Relaxed structures from a DFT study of an O vacancy near the interface of amorphous Al2O3 on amorphous SiO2

They can include metastable forms and reference structures, such as a clean host or a free molecule. Learned potentials proposed many of the starting structures, and made any amorphous part.

A periodic cell (Al52O147Si35, charge +1, net moment 1 μB), relaxed in HSE06:
234
Lattice="11 0 0 0 11 0 0 0 24.3453" pbc="T T T"
Al 5.406 1.052 0.046
Al 1.873 9.169 0.007
Al 2.483 2.845 0.081
O 3.81 9.006 0.229
O 0.919 2.045 0.298
O 3.037 6.12 0.348
Si 7.007 7.459 0.264
O 4.128 2.195 0.424
Si 8.774 5.212 0.39
Al 5.887 4.844 0.608
O 2.207 10.771 0.825
Al 10.481 2.9 0.869
Al 0.502 0.484 1.122
O 7.556 4.406 1.152
O 5.981 6.564 1.205
Al 9.824 7.803 1.16
O 8.048 8.323 1.216
O 9.733 1.401 1.398
O 9.481 6.079 1.604
O 1.735 8.23 1.564
Al 3.702 10.219 1.586
O 5.13 0.258 1.685
O 2.601 3.501 1.752
Al 2.35 6.566 1.85
Al 4.164 2.867 2.135
O 5.371 4.101 2.109
O 10.869 3.587 2.451
Al 8.532 1.187 2.646
O 10.455 8.56 2.572
O 7.468 10.794 2.74
O 1.192 5.59 2.777
Al 7.423 9.053 2.825
O 0.489 10.992 2.843
Al 10.326 5.22 2.9
Al 5.387 6.818 2.921
Al 1.184 9.338 2.91
O 7.087 2.25 2.981
Al 7.078 4.101 2.959
O 5.814 8.474 2.997
Al 1.55 3.74 3.118
Al 5.931 0.852 3.205
O 3.631 6.579 3.184
O 3.053 9.925 3.186
O 4.393 1.966 3.645
O 8.685 4.401 3.696
O 6.305 5.628 3.939
O 1.603 2.099 3.958
O 8.377 8.284 4.073
O 9.345 1.167 4.18
Al 0.162 1.11 4.315
O 10.18 6.241 4.292
Al 10.2 7.981 4.288
O 2.773 4.117 4.423
O 0.966 8.558 4.487
Al 3.081 5.792 4.712
Al 3.862 10.343 4.663
O 5.566 10.864 4.678
Al 3.095 2.358 4.978
Al 9.121 5.146 5.263
O 2.951 0.542 5.622
O 3.635 8.831 5.59
O 0.167 10.783 5.628
O 10.762 2.491 5.65
Al 6.174 5.92 5.737
Al 9.029 1.891 5.759
Al 7.916 8.125 5.782
O 4.372 5.772 5.881
O 1.921 6.55 5.908
Al 1.948 8.294 5.877
O 8.034 6.286 6.086
O 8.034 9.897 6.092
Al 6.66 10.98 6.107
O 7.111 1.669 6.187
O 6.157 7.705 6.188
O 9.835 8.198 6.185
O 8.649 3.612 6.291
Al 1.583 0.029 6.609
O 10.441 5.316 6.578
Al 9.748 10.083 6.67
O 3.454 2.944 6.805
O 6.033 4.46 6.869
Al 4.833 8.63 6.854
Al 10.648 3.595 6.978
O 9.353 0.811 7.138
Al 7.155 3.176 7.114
Al 4.245 4.565 7.295
O 1.774 9.385 7.313
O 5.718 10.12 7.267
Al 1.452 5.735 7.432
Al 9.682 6.668 7.525
O 1.253 4.004 7.584
O 1.231 1.203 7.841
Al 2.218 2.67 8.168
O 3.094 5.726 8.203
O 0.338 6.821 8.359
O 10.363 10.038 8.404
Al 10.493 1.01 8.488
O 10.093 2.829 8.499
O 8.719 7.897 8.505
O 4.104 8.816 8.472
O 8.777 5.482 8.702
O 7.328 3.199 8.887
Al 2.503 9.326 8.957
Al 5.736 9.69 9.015
O 4.431 3.969 9.11
Al 8.985 3.847 9.376
Al 7.627 6.726 9.358
O 6.284 8.069 9.57
Al 9.592 8.984 9.579
O 5.058 0.227 9.694
Al 6.005 3.903 9.848
O 1.968 2.639 9.947
Al 3.38 5.218 9.963
O 2.436 10.755 9.99
O 6.34 5.584 10.094
Al 0.697 6.802 10.078
O 1.998 8.039 10.132
O 10.815 0.815 10.286
O 1.574 5.313 10.284
Al 6.538 0.907 10.557
O 8.237 1.334 10.733
Al 1.577 1.137 10.84
O 9.718 4.079 10.926
O 4.105 6.64 10.923
O 10.355 7.668 10.866
O 9.107 9.909 10.929
Al 5.954 7.133 11.106
O 7.942 7.053 11.064
Al 4.017 10.777 11.099
Si 9.472 0.432 11.213
O 6.019 2.68 11.162
Al 1.49 3.844 11.379
Si 3.045 7.798 11.434
O 3.868 9.124 11.604
O 3.306 4.114 11.682
O 5.717 0.108 11.954
Si 9.165 7.319 12.047
O 3.018 0.832 12.119
O 0.874 2.269 12.184
Si 9.244 4.419 12.428
O 7.634 4.222 12.512
O 2.071 7.26 12.585
O 9.903 0.736 12.736
Si 6.49 3.133 12.71
O 0.955 4.829 12.74
O 6.077 7.843 12.688
O 9.572 5.955 12.789
O 8.671 8.335 13.188
Si 10.693 2.03 13.329
Si 3.694 4.047 13.282
O 5.295 3.955 13.395
Si 6.089 0.344 13.52
O 6.877 1.782 13.517
O 9.795 3.341 13.47
Si 1.685 5.976 13.564
Si 3.227 1.095 13.741
Si 7.117 8.473 13.737
O 3.099 2.689 13.955
O 6.909 10.081 14.033
O 3.115 5.34 14.06
O 4.665 0.557 14.24
O 2.146 0.217 14.527
O 0.749 6.566 14.714
O 0.121 1.71 14.832
O 6.968 7.705 15.14
Si 1.031 0.645 15.624
O 0.201 10.383 16.119
Si 0.061 6.542 16.172
O 9.877 5.439 16.328
O 10.435 7.99 16.515
Si 6.888 7.811 16.747
O 1.756 1.338 16.858
O 7.202 9.39 17.078
O 1.228 6.215 17.211
O 5.445 7.312 17.267
Si 10.741 9.369 17.29
O 7.836 6.676 17.39
O 8.191 1.165 17.539
Si 8.878 5.477 17.621
O 1.729 3.713 17.837
O 8.216 3.976 17.804
Si 7.98 10.548 17.941
O 3.269 8.352 17.956
O 9.469 9.962 18.067
Si 1.905 2.169 18.212
Si 1.918 5.248 18.282
O 3.473 5.692 18.262
Si 4.264 7.119 18.323
O 0.834 9.17 18.441
Si 8.116 2.506 18.521
O 3.378 1.93 18.835
O 9.751 6 18.884
Si 2.299 9.026 19.053
O 0.857 1.581 19.323
O 7.13 10.623 19.308
O 6.738 2.248 19.36
O 2.846 10.461 19.49
O 9.274 2.513 19.672
O 1.15 5.383 19.709
O 4.733 7.224 19.882
Si 3.455 0.839 20.032
Si 6.5 0.844 20.157
Si 10.666 5.815 20.206
O 2.325 8.031 20.327
O 4.955 0.636 20.465
Si 0.931 1.406 20.948
Si 9.638 3.175 21.116
O 9.83 4.746 21.061
Si 3.66 7.498 21.084
O 10.813 7.031 21.231
O 2.528 1.37 21.276
O 0.309 0.082 21.628
O 7.184 0.758 21.59
O 0.071 2.596 21.597
O 3.369 6.227 22.007
O 4.265 8.707 21.962
O 8.468 2.902 22.194
O 9.829 9.121 22.277
Si 10.908 7.915 22.558
Si 7.905 1.512 22.791
Si 10.323 10.549 22.797
O 1.406 8.449 22.868
O 9.171 0.588 23.167
O 2.511 4.025 23.209
Si 3.457 5.318 23.345
Si 4.86 9.252 23.322
O 5.077 10.813 23.283
O 5.012 4.845 23.523
O 6.235 8.433 23.644
O 7.879 6.286 23.869
O 10.413 7.302 23.976
O 6.947 1.749 24.061
O 9.816 4.146 24.224
O 0.036 10.242 24.265

A periodic cell (Al52O147Si35), relaxed in HSE06:
234
Lattice="11 0 0 0 11 0 0 0 24.3453" pbc="T T T"
Al 5.359 1.003 0.132
Al 2.384 8.408 0.06
Al 2.504 2.906 0.161
O 2.883 6.333 0.224
Si 7.126 7.418 0.274
O 1.048 1.951 0.379
Si 8.891 5.15 0.433
O 4.185 8.709 0.365
O 4.084 2.164 0.521
Al 5.995 4.826 0.608
O 2.373 10.287 0.61
Al 0.87 0.213 0.765
Al 10.517 2.804 0.859
O 9.455 1.521 1.191
O 7.642 4.354 1.162
O 6.064 6.548 1.198
Al 9.85 7.754 1.25
O 8.094 8.303 1.272
Al 3.831 10.017 1.615
O 5.139 0.194 1.74
O 9.555 6.029 1.658
O 1.871 7.993 1.71
O 2.635 3.688 1.787
Al 2.389 6.314 1.955
O 5.434 4.108 2.095
Al 4.171 2.948 2.196
O 10.922 3.543 2.406
O 0.627 10.858 2.515
Al 8.51 1.264 2.573
O 10.526 8.527 2.612
O 7.494 10.837 2.791
Al 5.437 6.778 2.938
Al 7.414 9.094 2.852
Al 1.264 9.185 2.888
Al 7.129 4.112 3.016
Al 10.322 5.137 3.01
O 1.194 5.53 2.965
O 5.807 8.463 2.969
O 7.088 2.27 3.104
Al 1.515 3.684 3.216
O 3.692 6.436 3.201
O 3.075 9.873 3.19
Al 5.928 0.863 3.262
O 4.414 1.986 3.641
O 8.759 4.372 3.707
Al 0.324 0.865 3.929
O 1.645 2.002 3.927
O 6.366 5.611 3.94
O 9.614 1.368 3.96
O 8.395 8.387 4.097
O 10.165 6.269 4.33
Al 10.202 7.997 4.346
O 2.776 4.067 4.442
O 0.992 8.544 4.526
Al 3.867 10.293 4.694
O 5.548 10.845 4.69
Al 3.041 5.751 4.793
Al 3.156 2.34 5.003
Al 9.415 2.42 5.372
O 10.858 3.401 5.385
Al 9.142 5.203 5.362
O 0.256 10.883 5.456
O 2.997 0.538 5.611
O 3.576 8.824 5.647
O 4.413 5.706 5.835
Al 6.225 5.95 5.774
Al 7.899 8.22 5.815
O 7.999 6.394 6.008
Al 1.89 8.334 5.983
O 8.387 3.668 6.083
O 2.009 6.593 6.131
O 7.979 10.058 6.072
Al 6.519 0.052 6.219
O 6.111 7.744 6.173
O 9.844 8.357 6.183
Al 9.684 10.454 6.43
Al 1.596 0.151 6.59
O 6.578 1.684 6.615
O 9.533 1.271 6.686
O 3.521 2.966 6.701
O 10.3 5.51 6.748
Al 4.757 8.559 6.919
Al 10.96 3.944 7.029
O 6.103 4.601 7.033
Al 7.123 3.184 7.168
Al 4.344 4.549 7.282
O 5.649 10.022 7.289
O 1.694 9.52 7.367
Al 9.83 6.95 7.628
O 1.258 1.453 7.701
O 1.531 4.236 7.687
Al 1.839 5.946 7.845
Al 2.498 2.813 8.244
O 9.977 10.519 8.189
Al 10.484 1.306 8.314
O 3.537 5.863 8.347
O 10.124 3.106 8.382
O 0.481 6.985 8.466
O 8.724 8.134 8.479
O 4.036 8.759 8.538
O 8.755 5.71 8.785
O 7.364 3.326 8.968
O 4.264 3.617 8.989
Al 2.471 9.383 9.012
Al 5.864 9.61 9.02
Al 8.638 9.796 9.154
Al 8.991 4.056 9.356
Al 7.785 7.008 9.436
O 6.243 7.895 9.645
O 5.162 0.107 9.72
Al 5.838 3.666 9.842
O 1.93 2.724 9.94
O 2.499 10.873 9.949
O 10.868 0.963 10.149
Al 3.716 5.333 10.137
O 1.752 5.456 10.186
Al 0.691 6.897 10.243
O 1.913 8.225 10.309
O 5.616 5.287 10.424
Al 6.646 0.714 10.577
O 8.309 1.225 10.746
Al 1.597 1.225 10.799
O 9.357 9.849 10.751
O 9.775 4.141 10.909
Si 9.635 0.37 11.115
O 5.937 2.429 11.132
O 4.013 6.864 11.128
Al 4.052 10.818 11.096
O 7.8 6.734 11.165
Al 5.872 6.959 11.235
O 10.342 7.263 11.206
Al 1.518 3.948 11.278
Si 2.946 7.98 11.621
O 3.323 4.144 11.69
O 3.707 9.32 11.873
O 5.808 10.943 11.971
O 3.108 0.969 12.063
O 0.928 2.321 12.178
Si 9.075 7.076 12.164
O 7.597 3.998 12.282
Si 9.186 4.29 12.407
O 10.103 0.604 12.642
Si 6.439 2.984 12.637
O 0.917 4.926 12.62
O 2.003 7.366 12.761
O 6.027 7.769 12.79
O 9.289 5.751 13.062
O 8.595 8.244 13.168
Si 10.749 1.956 13.271
Si 3.694 4.025 13.286
O 9.737 3.176 13.405
O 5.3 3.864 13.361
Si 6.099 0.255 13.533
O 6.876 1.695 13.516
Si 1.646 5.979 13.565
Si 3.246 1.103 13.697
Si 7.092 8.411 13.803
O 3.098 2.685 13.995
O 3.076 5.312 14.049
O 6.899 10.017 14.129
O 4.664 0.527 14.212
O 2.148 0.193 14.435
O 0.107 1.644 14.803
O 0.689 6.417 14.766
O 7.026 7.721 15.261
Si 1.065 0.605 15.567
O 0.298 10.335 16.149
Si 10.996 6.519 16.201
O 9.818 5.431 16.442
O 10.35 7.985 16.442
O 1.814 1.347 16.762
Si 6.868 7.833 16.855
O 1.156 6.282 17.285
O 5.407 7.279 17.266
Si 10.705 9.327 17.26
O 7.102 9.408 17.3
O 8.155 1.184 17.579
O 7.807 6.719 17.553
O 1.704 3.749 17.68
Si 8.852 5.515 17.749
O 8.203 4.011 17.934
O 3.208 8.299 17.933
O 9.459 9.988 18.02
Si 1.868 2.216 18.096
Si 7.973 10.586 18.055
Si 1.864 5.239 18.266
O 3.425 5.673 18.292
Si 4.224 7.093 18.313
O 0.719 8.972 18.451
Si 8.019 2.517 18.565
O 3.304 1.987 18.807
O 9.751 6.058 18.99
Si 2.212 8.979 18.997
O 0.757 1.687 19.173
O 6.536 2.287 19.209
O 2.64 10.496 19.228
O 7.296 10.768 19.527
O 1.113 5.241 19.709
O 9.067 2.424 19.819
Si 3.338 0.777 19.883
O 4.721 7.245 19.864
Si 6.345 0.949 20.124
O 4.842 0.407 20.192
Si 10.668 5.731 20.285
O 2.35 8.117 20.362
Si 0.81 1.388 20.781
O 2.396 1.216 21.15
O 9.717 4.689 21.064
Si 3.672 7.512 21.078
Si 9.593 3.117 21.2
O 10.973 0.115 21.285
O 10.984 6.812 21.409
O 0.1 2.618 21.537
O 6.642 1.321 21.636
O 3.375 6.193 21.945
O 4.319 8.617 22.06
O 9.943 8.969 22.116
O 8.594 2.793 22.419
Si 10.117 10.506 22.534
Si 0.013 7.861 22.623
O 8.674 0.195 22.727
Si 7.723 1.488 22.804
O 1.524 8.335 22.939
O 2.498 4.065 23.27
Si 3.432 5.362 23.326
Si 5.054 9.15 23.36
O 5.113 10.72 23.379
O 6.47 8.375 23.54
O 4.963 4.912 23.622
O 7.995 6.23 23.905
O 10.847 10.52 23.954
O 10.476 7.371 24.066
O 6.887 1.718 24.162
O 9.985 4.16 24.235

A periodic cell (Al52O148Si35), relaxed in r2SCAN:
235
Lattice="11 0 0 0 11 0 0 0 24.3453" pbc="T T T"
Al 2.051 8.998 0.02
Al 5.391 1.109 0.061
Al 2.443 2.896 0.075
Si 7.014 7.521 0.249
O 3.895 9.036 0.238
O 0.896 2.069 0.259
O 3 6.2 0.345
O 4.082 2.232 0.407
Si 8.797 5.301 0.41
Al 5.9 4.901 0.584
O 2.108 10.676 0.707
Al 10.465 2.958 0.83
Al 0.41 0.468 0.976
O 7.569 4.46 1.129
O 9.629 1.475 1.242
O 5.978 6.623 1.181
Al 9.809 7.877 1.18
O 8.034 8.401 1.204
O 1.762 8.226 1.607
Al 3.647 10.305 1.56
O 5.08 0.318 1.678
O 2.572 3.577 1.736
O 9.433 6.164 1.66
Al 2.331 6.556 1.894
Al 4.139 2.943 2.123
O 5.357 4.163 2.069
O 10.839 3.591 2.444
Al 8.489 1.255 2.548
O 10.445 8.646 2.571
O 0.444 0.072 2.729
O 7.428 10.861 2.693
O 1.148 5.602 2.785
Al 7.388 9.122 2.823
Al 10.288 5.241 2.921
Al 5.369 6.863 2.915
Al 1.154 9.413 2.887
O 7.061 2.32 2.958
Al 7.067 4.165 2.959
O 5.777 8.527 2.972
Al 1.521 3.764 3.129
Al 5.904 0.924 3.197
O 3.617 6.589 3.2
O 2.998 10.036 3.154
O 4.396 2.05 3.632
O 8.677 4.453 3.704
O 1.646 2.108 3.913
O 6.29 5.667 3.919
O 9.337 1.255 4.071
O 8.35 8.355 4.062
Al 0.155 1.196 4.223
O 10.168 6.306 4.289
Al 10.179 8.047 4.291
O 2.741 4.16 4.43
O 0.953 8.614 4.463
Al 3.837 10.383 4.646
O 5.536 10.911 4.635
Al 3.066 5.829 4.756
Al 3.105 2.406 4.986
Al 9.111 5.236 5.287
O 10.741 2.692 5.494
O 3.572 8.858 5.533
O 0.179 10.885 5.538
O 2.96 0.589 5.619
Al 9.005 2.059 5.614
Al 6.178 5.971 5.739
Al 7.898 8.197 5.793
O 4.376 5.805 5.89
O 1.907 6.596 5.947
Al 1.891 8.338 5.88
Al 6.594 0.058 6.101
O 7.041 1.756 6.143
O 7.995 6.361 6.053
O 6.121 7.77 6.128
O 7.986 9.992 6.066
O 9.824 8.31 6.156
O 8.617 3.707 6.271
Al 9.712 10.257 6.543
Al 1.572 0.078 6.584
O 10.402 5.418 6.608
O 3.477 2.986 6.798
Al 4.769 8.644 6.798
Al 10.655 3.685 6.933
O 6.058 4.523 6.896
O 9.367 1.013 6.974
Al 7.166 3.221 7.138
O 5.607 10.151 7.188
Al 4.282 4.6 7.332
O 1.718 9.435 7.31
O 1.27 4.068 7.531
Al 1.493 5.803 7.514
Al 9.718 6.778 7.606
O 1.193 1.281 7.769
Al 2.209 2.716 8.136
O 3.143 5.753 8.231
O 10.157 10.231 8.29
Al 10.45 1.104 8.434
O 0.361 6.886 8.419
O 4.075 8.76 8.424
O 10.115 2.923 8.469
O 8.622 7.97 8.461
O 8.818 5.562 8.747
O 7.396 3.219 8.906
Al 5.759 9.661 8.947
Al 2.489 9.297 8.959
O 4.487 3.987 9.125
O 7.364 10.462 9.242
Al 8.865 9.529 9.285
Al 9.04 3.928 9.405
Al 7.65 6.763 9.434
O 6.249 8.04 9.643
O 5.087 0.17 9.675
O 1.982 2.668 9.902
Al 6.05 3.863 9.898
O 2.463 10.755 9.941
Al 3.416 5.213 10
O 10.866 0.877 10.237
O 6.406 5.548 10.182
Al 0.681 6.831 10.173
O 2.027 8.037 10.184
O 1.606 5.328 10.262
Al 6.7 0.704 10.466
Al 1.624 1.15 10.785
O 8.335 1.254 10.903
O 9.825 4.12 10.949
O 9.383 9.808 10.918
O 4.144 6.62 10.971
O 6.005 2.522 11.097
O 8.008 7.099 11.124
Al 4.076 10.751 11.056
Al 5.995 7.1 11.198
Si 9.624 0.348 11.25
O 10.557 7.348 11.328
Al 1.451 3.876 11.354
Si 3.086 7.791 11.474
O 3.908 9.122 11.63
O 3.286 4.086 11.681
O 5.847 10.954 11.902
O 3.078 0.832 12.054
O 0.94 2.281 12.171
Si 9.215 7.205 12.196
O 7.639 4.034 12.345
Si 9.229 4.33 12.449
Si 6.482 2.985 12.629
O 0.927 4.854 12.735
O 2.195 7.252 12.688
O 10.131 0.6 12.768
O 6.115 7.745 12.823
O 9.334 5.812 13.033
Si 10.784 1.98 13.325
O 5.319 3.868 13.319
Si 3.711 3.971 13.266
O 8.714 8.273 13.31
O 9.774 3.205 13.447
Si 6.131 0.234 13.475
O 6.872 1.691 13.52
Si 1.721 5.947 13.578
Si 3.258 1.019 13.684
Si 7.172 8.411 13.845
O 3.143 2.606 13.962
O 3.122 5.238 14.085
O 6.949 10.024 14.104
O 4.677 0.423 14.157
O 2.149 0.133 14.444
O 0.229 1.746 14.849
O 0.801 6.508 14.767
O 7.036 7.745 15.312
Si 1.091 0.602 15.581
O 0.186 10.398 16.114
Si 0.079 6.509 16.198
O 9.87 5.439 16.39
O 10.447 7.97 16.494
O 1.906 1.236 16.803
Si 6.894 7.801 16.91
O 1.204 6.162 17.294
O 5.462 7.172 17.331
Si 10.724 9.357 17.261
O 7.088 9.378 17.392
O 8.221 1.141 17.602
O 7.888 6.707 17.571
Si 8.927 5.488 17.718
O 1.615 3.61 17.795
O 8.293 3.974 17.892
O 3.181 8.105 17.868
O 9.463 9.914 18.082
Si 7.995 10.556 18.114
Si 1.866 2.07 18.166
Si 1.891 5.121 18.299
O 3.471 5.507 18.293
Si 4.234 6.955 18.323
O 0.813 9.132 18.413
Si 8.095 2.499 18.557
O 3.293 1.944 18.924
Si 2.301 8.934 18.927
O 9.826 5.973 18.983
O 2.983 10.365 19.126
O 0.779 1.37 19.186
O 6.598 2.307 19.184
O 7.348 10.794 19.597
O 9.132 2.411 19.833
O 1.185 5.214 19.765
Si 3.424 0.675 19.926
O 4.67 7.182 19.884
Si 6.427 1.017 20.169
O 4.933 0.495 20.346
Si 10.721 5.681 20.299
O 2.304 8.104 20.318
Si 0.841 1.23 20.823
O 9.785 4.647 21.122
Si 3.624 7.547 21.081
O 2.401 0.919 21.186
Si 9.749 3.061 21.199
O 0.303 2.636 21.392
O 10.992 6.82 21.38
O 10.883 0.145 21.528
O 6.798 1.505 21.637
O 4.255 8.765 21.945
O 3.315 6.299 22.029
O 9.836 8.92 22.17
O 8.93 2.602 22.517
Si 10.975 7.843 22.601
Si 10.014 10.421 22.7
O 8.55 0.057 22.911
Si 7.813 1.487 22.865
O 1.44 8.48 22.873
O 2.487 4.081 23.205
Si 4.908 9.305 23.288
O 5.133 10.868 23.265
Si 3.429 5.375 23.352
O 4.99 4.91 23.515
O 6.267 8.461 23.571
O 7.911 6.361 23.86
O 10.5 7.315 24.059
O 6.962 1.798 24.203
O 9.898 4.301 24.245
O 10.715 10.339 24.167
